Relaxed structures from a DFT study of iPrOH adsorbed on hydroxylated α-Al2O3(0001), with 15.3 bridging OH per nm²

They can include metastable forms and reference structures, such as a clean host or a free molecule. Learned potentials proposed many of the starting structures, and made any amorphous part.

A slab (Al49C3H29O85), relaxed in r2SCAN+rVV10 with the first 35 atoms held:
166
Lattice="12.5758 0 0 -6.2879 10.891 0 0 0 28" pbc="T T F"
Al 0.001 0 5
Al 8.085 1.556 5
Al 3.594 3.112 5
Al -0.897 4.668 5
Al 7.187 6.224 5
Al 2.696 7.78 5
Al -1.796 9.335 5
O 11.002 0.59 5.137
O 1.299 1.069 5.137
O 3.871 1.453 5.137
O 6.511 2.146 5.137
O 9.383 2.625 5.137
O -0.621 3.009 5.137
O 2.019 3.702 5.137
O 4.892 4.181 5.137
O 7.464 4.565 5.137
O -2.472 5.258 5.137
O 0.401 5.737 5.137
O 2.972 6.121 5.137
O 5.612 6.814 5.137
O -4.091 7.293 5.137
O -1.519 7.677 5.137
O 1.121 8.369 5.137
O 3.994 8.848 5.137
O 6.565 9.233 5.137
O -3.37 9.925 5.137
O -0.498 10.404 5.137
O 2.074 10.789 5.137
Al 5.391 1.038 6.002
Al 0.899 2.594 6.002
Al 8.984 4.149 6.002
Al 4.492 5.705 6.002
Al 0.001 7.261 6.002
Al -4.49 8.817 6.002
Al 3.594 10.373 6.002
Al 2.695 0.519 6.281
Al 10.78 2.075 6.281
Al 6.289 3.631 6.28
Al 1.796 5.188 6.281
Al -2.694 6.743 6.281
Al 5.39 8.299 6.282
Al 0.899 9.854 6.28
O 4.275 0.066 7.281
O 6.789 0.559 7.278
O 9.599 0.933 7.279
O -0.215 1.621 7.281
O 2.298 2.116 7.279
O 5.107 2.489 7.279
O 7.869 3.177 7.281
O 10.382 3.67 7.277
O 0.616 4.044 7.279
O 3.377 4.733 7.281
O 5.89 5.227 7.279
O 8.699 5.601 7.278
O -1.115 6.289 7.279
O 1.399 6.782 7.278
O 4.207 7.156 7.281
O 6.969 7.845 7.281
O -3.093 8.339 7.278
O -0.284 8.713 7.277
O 2.48 9.401 7.279
O 4.993 9.894 7.279
O -4.775 10.268 7.28
Al 3.594 3.111 8.146
Al 0.002 -0.001 8.153
Al 8.088 1.554 8.15
Al -0.897 4.667 8.151
Al 7.188 6.222 8.151
Al 2.694 7.78 8.154
Al -1.795 9.333 8.151
Al 5.389 1.036 8.61
Al 0.896 2.596 8.614
Al 8.982 4.149 8.611
Al 4.487 5.708 8.611
Al -0.002 7.262 8.611
Al -4.494 8.818 8.612
Al 3.592 10.372 8.613
O 8.361 0.12 9.464
O 11.187 0.477 9.469
O 1.114 0.966 9.469
O 3.868 1.676 9.461
O 6.697 2.033 9.465
O 9.197 2.52 9.466
O -0.623 3.231 9.464
O 2.204 3.592 9.476
O 4.708 4.076 9.466
O 7.463 4.788 9.463
O -2.29 5.144 9.466
O 0.209 5.628 9.458
O 2.967 6.34 9.467
O 5.795 6.699 9.471
O 8.298 7.188 9.466
O -1.521 7.901 9.462
O 1.306 8.262 9.46
O 3.807 8.742 9.468
O 6.564 9.457 9.466
O -3.188 9.814 9.469
O -0.685 10.3 9.466
Al 2.695 0.517 10.389
Al 10.781 2.074 10.389
Al 6.296 3.629 10.379
Al 1.782 5.192 10.392
Al -2.692 6.74 10.385
Al 5.39 8.297 10.39
Al 0.9 9.851 10.386
Al 12.553 0.021 10.725
Al 8.065 1.573 10.722
Al 3.583 3.119 10.709
Al -0.919 4.685 10.724
Al 7.166 6.245 10.723
Al 2.67 7.795 10.729
Al -1.82 9.355 10.722
O 6.94 0.443 11.611
H 4.825 0.597 11.645
O 9.605 1.098 11.568
O -0.423 1.543 11.63
O 2.457 2.01 11.617
O 5.123 2.648 11.556
O 7.665 3.097 11.627
O -2.046 3.555 11.611
H 8.421 3.708 11.648
O 0.62 4.224 11.581
O 3.212 4.659 11.617
O 6.045 5.107 11.617
H 3.955 5.292 11.598
O 8.706 5.766 11.568
O -1.322 6.211 11.62
O 1.53 6.673 11.576
H -0.564 6.82 11.634
O 4.217 7.317 11.563
O 6.764 7.765 11.63
O -2.944 8.222 11.61
O -0.279 8.883 11.568
O 2.272 9.319 11.631
O 5.141 9.778 11.612
O -4.768 10.441 11.572
O -2.22 10.878 11.628
H 0.325 2.163 11.658
H 7.518 8.377 11.653
H 3.026 9.931 11.651
H 7.341 0.152 12.434
H 2.85 1.716 12.442
H -1.652 3.277 12.441
H 6.466 4.805 12.425
H -2.544 7.934 12.434
H 5.53 9.489 12.44
H 9.775 1.356 12.474
H 5.322 2.872 12.464
H 0.733 4.47 12.505
H 8.878 6.024 12.473
H 1.699 6.464 12.504
H 4.366 7.556 12.477
H -0.114 9.14 12.474
H -4.603 10.698 12.478
H 2.599 4.833 13.121
O 2.056 5.123 13.906
H 4.644 5.929 14.056
H 4.118 3.459 14.435
H 3.548 7.159 14.723
C 3.994 6.178 14.902
C 2.904 5.126 15.051
C 3.482 3.739 15.281
H 2.682 3.001 15.365
H 4.613 6.24 15.8
H 2.258 5.393 15.894
H 4.09 3.703 16.187

A slab (Al49C3H29O85), relaxed in r2SCAN+rVV10 with the first 35 atoms held:
166
Lattice="12.5758 0 0 -6.2879 10.891 0 0 0 28" pbc="T T F"
Al 0.001 0 5
Al 8.085 1.556 5
Al 3.594 3.112 5
Al -0.897 4.668 5
Al 7.187 6.224 5
Al 2.696 7.78 5
Al -1.796 9.335 5
O 11.002 0.59 5.137
O 1.299 1.069 5.137
O 3.871 1.453 5.137
O 6.511 2.146 5.137
O 9.383 2.625 5.137
O -0.621 3.009 5.137
O 2.019 3.702 5.137
O 4.892 4.181 5.137
O 7.464 4.565 5.137
O -2.472 5.258 5.137
O 0.401 5.737 5.137
O 2.972 6.121 5.137
O 5.612 6.814 5.137
O -4.091 7.293 5.137
O -1.519 7.677 5.137
O 1.121 8.369 5.137
O 3.994 8.848 5.137
O 6.565 9.233 5.137
O -3.37 9.925 5.137
O -0.498 10.404 5.137
O 2.074 10.789 5.137
Al 5.391 1.038 6.002
Al 0.899 2.594 6.002
Al 8.984 4.149 6.002
Al 4.492 5.705 6.002
Al 0.001 7.261 6.002
Al -4.49 8.817 6.002
Al 3.594 10.373 6.002
Al 2.695 0.519 6.282
Al 10.78 2.074 6.281
Al 6.288 3.631 6.281
Al 1.798 5.187 6.282
Al -2.693 6.743 6.28
Al 5.389 8.299 6.281
Al 0.899 9.854 6.281
O 4.274 0.065 7.282
O 6.788 0.559 7.278
O 9.597 0.933 7.278
O -0.215 1.622 7.28
O 2.298 2.114 7.279
O 5.106 2.489 7.28
O 7.868 3.177 7.281
O 10.382 3.67 7.278
O 0.616 4.044 7.279
O 3.378 4.732 7.281
O 5.891 5.227 7.279
O 8.7 5.601 7.279
O -1.114 6.288 7.281
O 1.399 6.782 7.278
O 4.209 7.155 7.28
O 6.97 7.845 7.281
O -3.093 8.338 7.279
O -0.284 8.712 7.279
O 2.478 9.401 7.279
O 4.992 9.894 7.278
O -4.776 10.267 7.282
Al 7.187 6.223 8.146
Al -0.001 0 8.155
Al 8.086 1.554 8.151
Al 3.595 3.111 8.153
Al -0.895 4.665 8.151
Al 2.696 7.778 8.151
Al -1.795 9.334 8.151
Al 5.386 1.038 8.613
Al 0.897 2.592 8.613
Al 8.983 4.148 8.61
Al 4.489 5.707 8.614
Al 0 7.261 8.611
Al -4.496 8.82 8.611
Al 3.591 10.374 8.611
O 8.36 0.122 9.462
O 11.187 0.482 9.461
O 1.112 0.962 9.47
O 3.869 1.677 9.467
O 6.693 2.034 9.469
O 9.196 2.521 9.467
O -0.622 3.231 9.464
O 2.204 3.588 9.47
O 4.707 4.077 9.469
O 7.462 4.787 9.461
O -2.286 5.144 9.465
O 0.215 5.631 9.467
O 2.969 6.342 9.463
O 5.797 6.704 9.476
O 8.301 7.187 9.466
O -1.519 7.9 9.463
O 1.303 8.255 9.467
O 3.802 8.74 9.458
O 6.56 9.451 9.468
O -3.187 9.811 9.471
O -0.685 10.299 9.466
Al 2.696 0.517 10.392
Al 10.781 2.071 10.386
Al 6.288 3.628 10.389
Al 1.799 5.185 10.389
Al -2.686 6.74 10.379
Al 5.374 8.303 10.391
Al 0.901 9.851 10.386
Al 12.552 0.015 10.731
Al 8.061 1.576 10.723
Al 3.57 3.132 10.726
Al -0.918 4.684 10.722
Al 7.176 6.231 10.708
Al 2.674 7.797 10.724
Al -1.817 9.357 10.723
O 6.937 0.443 11.61
O 9.602 1.103 11.569
O -0.423 1.539 11.632
O 2.446 1.998 11.612
O 5.113 2.661 11.572
O 7.662 3.099 11.628
O -2.043 3.554 11.612
H 8.419 3.709 11.645
O 0.622 4.209 11.569
O 3.17 4.654 11.63
O 6.05 5.121 11.617
O 8.717 5.761 11.557
O -1.318 6.208 11.628
O 1.547 6.666 11.611
H -0.56 6.818 11.649
O 4.213 7.335 11.579
O 6.805 7.77 11.615
O -2.936 8.218 11.617
H 7.546 8.404 11.599
O -0.276 8.878 11.568
O 2.271 9.323 11.621
O 5.124 9.784 11.578
H 3.029 9.932 11.635
O -4.765 10.425 11.566
O -2.218 10.876 11.631
H 4.824 0.598 11.654
H 0.332 2.151 11.653
H 3.918 5.275 11.657
H 7.337 0.155 12.434
H 2.833 1.71 12.442
H -1.643 3.264 12.435
H 6.443 4.825 12.441
H 1.941 6.389 12.442
H -2.512 7.916 12.424
H 9.766 1.362 12.475
H 5.279 2.917 12.478
H 0.791 4.47 12.474
H 8.916 5.989 12.464
H 4.33 7.571 12.505
H -0.104 9.136 12.473
H 5.292 9.582 12.506
H -4.609 10.652 12.482
H 6.177 7.932 13.104
O 5.641 8.203 13.901
H -4.304 8.727 14.094
H 7.496 6.284 14.336
H -5.24 10.002 14.893
C -4.909 8.965 14.975
C 6.464 8.034 15.05
H 5.997 5.934 15.211
C 6.878 6.577 15.191
H 5.842 8.316 15.906
H -4.276 8.874 15.861
H 7.458 6.409 16.101

A slab (Al49C3H29O85), relaxed in r2SCAN+rVV10 with the first 35 atoms held:
166
Lattice="12.5758 0 0 -6.2879 10.891 0 0 0 28" pbc="T T F"
Al 0.001 0 5
Al 8.085 1.556 5
Al 3.594 3.112 5
Al -0.897 4.668 5
Al 7.187 6.224 5
Al 2.696 7.78 5
Al -1.796 9.335 5
O 11.002 0.59 5.137
O 1.299 1.069 5.137
O 3.871 1.453 5.137
O 6.511 2.146 5.137
O 9.383 2.625 5.137
O -0.621 3.009 5.137
O 2.019 3.702 5.137
O 4.892 4.181 5.137
O 7.464 4.565 5.137
O -2.472 5.258 5.137
O 0.401 5.737 5.137
O 2.972 6.121 5.137
O 5.612 6.814 5.137
O -4.091 7.293 5.137
O -1.519 7.677 5.137
O 1.121 8.369 5.137
O 3.994 8.848 5.137
O 6.565 9.233 5.137
O -3.37 9.925 5.137
O -0.498 10.404 5.137
O 2.074 10.789 5.137
Al 5.391 1.038 6.002
Al 0.899 2.594 6.002
Al 8.984 4.149 6.002
Al 4.492 5.705 6.002
Al 0.001 7.261 6.002
Al -4.49 8.817 6.002
Al 3.594 10.373 6.002
Al 2.695 0.519 6.282
Al 10.78 2.075 6.281
Al 6.289 3.631 6.281
Al 1.797 5.187 6.281
Al -2.694 6.743 6.28
Al 5.39 8.299 6.281
Al 0.899 9.854 6.28
O 4.274 0.066 7.281
O 6.788 0.559 7.278
O 9.597 0.934 7.277
O -0.215 1.622 7.28
O 2.298 2.115 7.279
O 5.106 2.49 7.28
O 7.868 3.177 7.281
O 10.382 3.671 7.278
O 0.616 4.045 7.279
O 3.378 4.733 7.281
O 5.891 5.227 7.279
O 8.7 5.601 7.279
O -1.114 6.288 7.28
O 1.399 6.782 7.278
O 4.209 7.155 7.28
O 6.969 7.845 7.282
O -3.093 8.338 7.279
O -0.284 8.712 7.278
O 2.478 9.401 7.278
O 4.992 9.894 7.277
O -4.776 10.267 7.281
Al 7.188 6.223 8.146
Al -0.001 0 8.154
Al 8.086 1.554 8.15
Al 3.594 3.111 8.152
Al -0.895 4.666 8.151
Al 2.696 7.779 8.151
Al -1.796 9.334 8.151
Al 5.386 1.038 8.612
Al 0.897 2.592 8.613
Al 8.984 4.148 8.609
Al 4.489 5.708 8.613
Al -0.001 7.261 8.611
Al -4.496 8.82 8.612
Al 3.591 10.374 8.611
O 8.359 0.122 9.462
O 11.187 0.482 9.46
O 1.112 0.962 9.469
O 3.869 1.678 9.466
O 6.693 2.034 9.468
O 9.196 2.521 9.466
O -0.622 3.232 9.464
O 2.204 3.589 9.469
O 4.707 4.078 9.468
O 7.463 4.787 9.461
O -2.287 5.145 9.466
O 0.214 5.632 9.466
O 2.97 6.343 9.464
O 5.797 6.701 9.478
O 8.3 7.187 9.466
O -1.521 7.9 9.463
O 1.303 8.255 9.466
O 3.802 8.741 9.456
O 6.559 9.451 9.47
O -3.187 9.812 9.469
O -0.685 10.299 9.466
Al 2.696 0.518 10.393
Al 10.782 2.071 10.386
Al 6.288 3.627 10.382
Al 1.797 5.186 10.388
Al -2.687 6.741 10.383
Al 5.375 8.3 10.393
Al 0.9 9.851 10.385
Al 12.553 0.016 10.73
Al 8.062 1.574 10.721
Al 3.571 3.133 10.725
Al -0.918 4.686 10.722
Al 7.176 6.232 10.71
Al 2.674 7.798 10.723
Al -1.818 9.357 10.722
O 6.936 0.444 11.609
O 9.602 1.103 11.568
O -0.424 1.54 11.63
O 2.446 2 11.611
O 5.115 2.662 11.57
O 7.664 3.099 11.627
O -2.044 3.555 11.61
H 8.426 3.704 11.641
O 0.622 4.211 11.569
O 3.172 4.656 11.629
O 6.059 5.113 11.626
H 3.915 5.282 11.65
O 8.715 5.762 11.563
O -1.319 6.209 11.627
O 1.55 6.666 11.613
O 4.212 7.338 11.578
O 6.797 7.765 11.626
O -2.943 8.221 11.61
H 7.541 8.397 11.621
O -0.277 8.877 11.567
O 2.27 9.324 11.621
O 5.122 9.786 11.577
H 3.026 9.936 11.632
O -4.766 10.428 11.566
O -2.218 10.877 11.63
H 4.824 0.598 11.653
H 0.33 2.152 11.653
H -0.564 6.822 11.651
H 7.335 0.155 12.434
H 2.829 1.713 12.443
H -1.646 3.266 12.435
H 6.499 4.775 12.41
H 1.954 6.385 12.437
H -2.546 7.936 12.436
H 9.767 1.36 12.474
H 5.276 2.921 12.476
H 0.79 4.473 12.473
H 8.904 6.008 12.468
H 4.351 7.636 12.487
H -0.105 9.133 12.472
H 5.276 9.597 12.508
H -4.614 10.648 12.484
H 6.171 7.867 13.167
H 4.716 5.621 13.935
O 5.61 8.181 13.924
H 7.243 6.022 14.188
H 3.594 6.687 14.793
C 4.57 6.2 14.851
C 5.667 7.245 15
C 7.048 6.617 15.086
H 7.816 7.388 15.162
H 4.559 5.516 15.703
H 5.483 7.828 15.909
H 7.128 5.957 15.951

A slab (Al49C3H29O85), relaxed in r2SCAN+rVV10 with the first 35 atoms held:
166
Lattice="12.5758 0 0 -6.2879 10.891 0 0 0 28" pbc="T T F"
Al 0.001 0 5
Al 8.085 1.556 5
Al 3.594 3.112 5
Al -0.897 4.668 5
Al 7.187 6.224 5
Al 2.696 7.78 5
Al -1.796 9.335 5
O 11.002 0.59 5.137
O 1.299 1.069 5.137
O 3.871 1.453 5.137
O 6.511 2.146 5.137
O 9.383 2.625 5.137
O -0.621 3.009 5.137
O 2.019 3.702 5.137
O 4.892 4.181 5.137
O 7.464 4.565 5.137
O -2.472 5.258 5.137
O 0.401 5.737 5.137
O 2.972 6.121 5.137
O 5.612 6.814 5.137
O -4.091 7.293 5.137
O -1.519 7.677 5.137
O 1.121 8.369 5.137
O 3.994 8.848 5.137
O 6.565 9.233 5.137
O -3.37 9.925 5.137
O -0.498 10.404 5.137
O 2.074 10.789 5.137
Al 5.391 1.038 6.002
Al 0.899 2.594 6.002
Al 8.984 4.149 6.002
Al 4.492 5.705 6.002
Al 0.001 7.261 6.002
Al -4.49 8.817 6.002
Al 3.594 10.373 6.002
Al 2.696 0.519 6.281
Al 10.78 2.075 6.281
Al 6.29 3.631 6.281
Al 1.797 5.188 6.281
Al -2.694 6.742 6.281
Al 5.39 8.299 6.282
Al 0.899 9.854 6.281
O 4.276 0.066 7.281
O 6.789 0.559 7.278
O 9.599 0.933 7.279
O -0.215 1.621 7.281
O 2.298 2.116 7.279
O 5.107 2.489 7.278
O 7.869 3.177 7.28
O 10.382 3.671 7.277
O 0.616 4.044 7.279
O 3.376 4.733 7.282
O 5.89 5.227 7.278
O 8.699 5.601 7.278
O -1.115 6.289 7.278
O 1.4 6.783 7.278
O 4.206 7.155 7.282
O 6.969 7.845 7.281
O -3.093 8.339 7.278
O -0.284 8.713 7.278
O 2.48 9.401 7.28
O 4.992 9.894 7.28
O -4.775 10.269 7.28
Al 3.595 3.111 8.146
Al 0.001 -0.001 8.153
Al 8.088 1.554 8.151
Al -0.897 4.668 8.151
Al 7.187 6.222 8.151
Al 2.694 7.779 8.155
Al -1.795 9.333 8.151
Al 5.391 1.036 8.61
Al 0.895 2.596 8.613
Al 8.982 4.149 8.611
Al 4.487 5.708 8.612
Al -0.002 7.263 8.611
Al -4.495 8.818 8.612
Al 3.592 10.371 8.614
O 8.361 0.12 9.464
O 11.187 0.478 9.47
O 1.114 0.967 9.469
O 3.87 1.675 9.461
O 6.697 2.033 9.465
O 9.197 2.52 9.466
O -0.624 3.231 9.463
O 2.205 3.589 9.476
O 4.707 4.075 9.466
O 7.463 4.789 9.462
O -2.29 5.144 9.466
O 0.209 5.63 9.456
O 2.966 6.339 9.471
O 5.795 6.701 9.469
O 8.298 7.188 9.465
O -1.522 7.901 9.462
O 1.306 8.26 9.463
O 3.807 8.741 9.47
O 6.564 9.457 9.466
O -3.188 9.814 9.468
O -0.684 10.3 9.466
Al 2.695 0.517 10.385
Al 10.781 2.075 10.389
Al 6.297 3.629 10.382
Al 1.782 5.186 10.39
Al -2.694 6.74 10.385
Al 5.391 8.297 10.392
Al 0.901 9.85 10.387
Al 12.554 0.022 10.726
Al 8.065 1.574 10.722
Al 3.584 3.121 10.71
Al -0.919 4.687 10.723
Al 7.165 6.245 10.722
Al 2.673 7.794 10.731
Al -1.82 9.354 10.722
O 6.94 0.443 11.611
H 4.83 0.594 11.644
O 9.605 1.099 11.569
O -0.421 1.545 11.631
O 2.464 2.005 11.624
O 5.124 2.649 11.56
O 7.664 3.097 11.627
O -2.045 3.555 11.611
O 0.617 4.227 11.575
O 3.204 4.653 11.626
O 6.039 5.109 11.608
H 3.949 5.284 11.625
O 8.705 5.765 11.567
O -1.324 6.212 11.621
O 1.531 6.67 11.583
H -0.57 6.827 11.633
O 4.217 7.317 11.567
O 6.765 7.765 11.63
O -2.946 8.223 11.609
O -0.279 8.881 11.569
O 2.271 9.318 11.631
O 5.141 9.779 11.611
O -4.766 10.441 11.571
O -2.218 10.878 11.628
H 0.324 2.169 11.653
H 8.418 3.71 11.651
H 7.519 8.377 11.653
H 3.025 9.93 11.655
H 7.338 0.154 12.436
H 2.891 1.679 12.421
H -1.645 3.278 12.439
H 6.431 4.828 12.438
H -2.549 7.935 12.435
H 5.526 9.492 12.442
H 9.771 1.362 12.474
H 5.321 2.886 12.465
H 0.768 4.532 12.481
H 8.876 6.021 12.473
H 1.7 6.467 12.507
H 4.375 7.544 12.483
H -0.116 9.14 12.475
H -4.605 10.702 12.477
H 2.564 4.65 13.174
O 1.968 4.829 13.947
H 1.266 2.887 13.98
H 3.741 2.842 14.242
C 1.76 3.605 14.654
C 3.089 3.019 15.102
H -0.093 4.347 15.459
H 2.945 2.067 15.619
H 3.598 3.711 15.777
C 0.841 3.91 15.817
H 0.609 3.003 16.378
H 1.317 4.626 16.491

A slab (Al49C3H29O85), relaxed in r2SCAN+rVV10 with the first 35 atoms held:
166
Lattice="12.5758 0 0 -6.2879 10.891 0 0 0 28" pbc="T T F"
Al 0.001 0 5
Al 8.085 1.556 5
Al 3.594 3.112 5
Al -0.897 4.668 5
Al 7.187 6.224 5
Al 2.696 7.78 5
Al -1.796 9.335 5
O 11.002 0.59 5.137
O 1.299 1.069 5.137
O 3.871 1.453 5.137
O 6.511 2.146 5.137
O 9.383 2.625 5.137
O -0.621 3.009 5.137
O 2.019 3.702 5.137
O 4.892 4.181 5.137
O 7.464 4.565 5.137
O -2.472 5.258 5.137
O 0.401 5.737 5.137
O 2.972 6.121 5.137
O 5.612 6.814 5.137
O -4.091 7.293 5.137
O -1.519 7.677 5.137
O 1.121 8.369 5.137
O 3.994 8.848 5.137
O 6.565 9.233 5.137
O -3.37 9.925 5.137
O -0.498 10.404 5.137
O 2.074 10.789 5.137
Al 5.391 1.038 6.002
Al 0.899 2.594 6.002
Al 8.984 4.149 6.002
Al 4.492 5.705 6.002
Al 0.001 7.261 6.002
Al -4.49 8.817 6.002
Al 3.594 10.373 6.002
Al 2.695 0.519 6.28
Al 10.779 2.075 6.281
Al 6.289 3.631 6.282
Al 1.797 5.187 6.281
Al -2.694 6.742 6.281
Al 5.39 8.298 6.282
Al 0.9 9.854 6.28
O 4.275 0.065 7.28
O 6.788 0.559 7.279
O 9.597 0.932 7.28
O -0.216 1.621 7.28
O 2.298 2.115 7.279
O 5.106 2.488 7.28
O 7.868 3.177 7.281
O 10.382 3.67 7.278
O 0.615 4.044 7.279
O 3.377 4.732 7.281
O 5.891 5.227 7.279
O 8.699 5.6 7.279
O -1.114 6.288 7.279
O 1.399 6.782 7.278
O 4.208 7.156 7.279
O 6.97 7.845 7.282
O -3.094 8.34 7.277
O -0.282 8.712 7.276
O 2.479 9.4 7.28
O 4.993 9.894 7.278
O -4.775 10.268 7.279
Al -1.794 9.333 8.141
Al -6.288 10.89 8.149
Al 8.086 1.554 8.154
Al 3.595 3.11 8.151
Al -0.898 4.666 8.152
Al 7.189 6.222 8.153
Al 2.696 7.778 8.152
Al 5.389 1.037 8.611
Al 0.895 2.596 8.611
Al 8.981 4.149 8.613
Al 4.49 5.706 8.613
Al 0 7.26 8.611
Al -4.494 8.816 8.612
Al 3.588 10.373 8.613
O -1.526 7.896 9.45
O 8.358 0.119 9.466
O 11.185 0.477 9.467
O 1.112 0.967 9.466
O 3.87 1.672 9.469
O 6.694 2.033 9.469
O 9.196 2.518 9.467
O -0.623 3.231 9.464
O 2.204 3.588 9.469
O 4.706 4.074 9.466
O 7.463 4.788 9.465
O -2.289 5.144 9.467
O 0.215 5.63 9.465
O 2.971 6.343 9.464
O 5.797 6.701 9.47
O 8.298 7.187 9.467
O 1.305 8.257 9.467
O 3.809 8.743 9.466
O 6.567 9.457 9.467
O -3.19 9.819 9.47
O -0.686 10.296 9.465
Al 2.69 0.52 10.383
Al 10.778 2.073 10.389
Al 6.292 3.628 10.388
Al 1.798 5.185 10.389
Al -2.693 6.737 10.395
Al 5.391 8.296 10.39
Al 0.9 9.849 10.4
Al 12.55 0.019 10.717
Al 8.061 1.572 10.727
Al 3.575 3.135 10.721
Al -0.919 4.686 10.722
Al 7.166 6.243 10.725
Al 2.673 7.799 10.723
Al -1.813 9.339 10.697
O 6.927 0.445 11.606
H 4.846 0.594 11.631
O 9.604 1.096 11.567
O -0.422 1.54 11.628
O 2.454 1.998 11.614
H 0.322 2.165 11.647
O 5.112 2.653 11.57
O 7.661 3.095 11.629
O -2.047 3.554 11.607
O 0.622 4.207 11.568
O 3.17 4.652 11.629
O 6.04 5.109 11.61
O 8.704 5.768 11.575
O -1.322 6.205 11.624
O 1.547 6.666 11.607
O 4.215 7.322 11.569
O 6.766 7.766 11.631
O -2.941 8.224 11.591
O -0.281 8.877 11.555
O 2.273 9.319 11.629
O 5.144 9.778 11.611
O -4.772 10.452 11.589
O -2.202 10.873 11.635
H 8.414 3.71 11.654
H 3.921 5.27 11.654
H -0.575 6.826 11.654
H 7.523 8.376 11.65
H 3.023 9.937 11.654
H 2.858 1.737 12.444
H -1.665 3.277 12.442
H 6.435 4.828 12.439
H 1.927 6.392 12.444
H 5.543 9.493 12.437
H 7.273 0.158 12.454
H 9.772 1.341 12.477
H 5.284 2.912 12.475
H 0.784 4.471 12.474
H 8.879 6.049 12.473
H 4.377 7.583 12.476
H -2.549 8.03 12.45
H -0.166 9.034 12.493
H -4.689 10.815 12.472
H -2.173 10.117 13.25
H -4.028 8.983 13.882
O -2.038 9.524 14.022
H 2.384 0.503 14.541
C -3.303 9.312 14.644
H -2.752 7.296 15.166
C -3.812 10.595 15.283
C -3.119 8.2 15.656
H -4.794 10.448 15.74
H 3.174 0.045 16.051
H -4.06 7.968 16.157
H -2.386 8.498 16.409

The free adsorbate (C3H8O), relaxed in r2SCAN+rVV10:
12
C3H8O
C 0.578 1.185 0.003
C -0.504 0.129 0.149
C 0.071 -1.256 0.391
O -1.372 0.128 -0.988
H 1.231 0.943 -0.841
H 0.135 2.165 -0.175
H 1.2 1.24 0.899
H -1.162 0.398 0.98
H -0.727 -1.994 0.465
H 0.73 -1.543 -0.435
H 0.661 -1.283 1.309
H -0.842 -0.111 -1.756
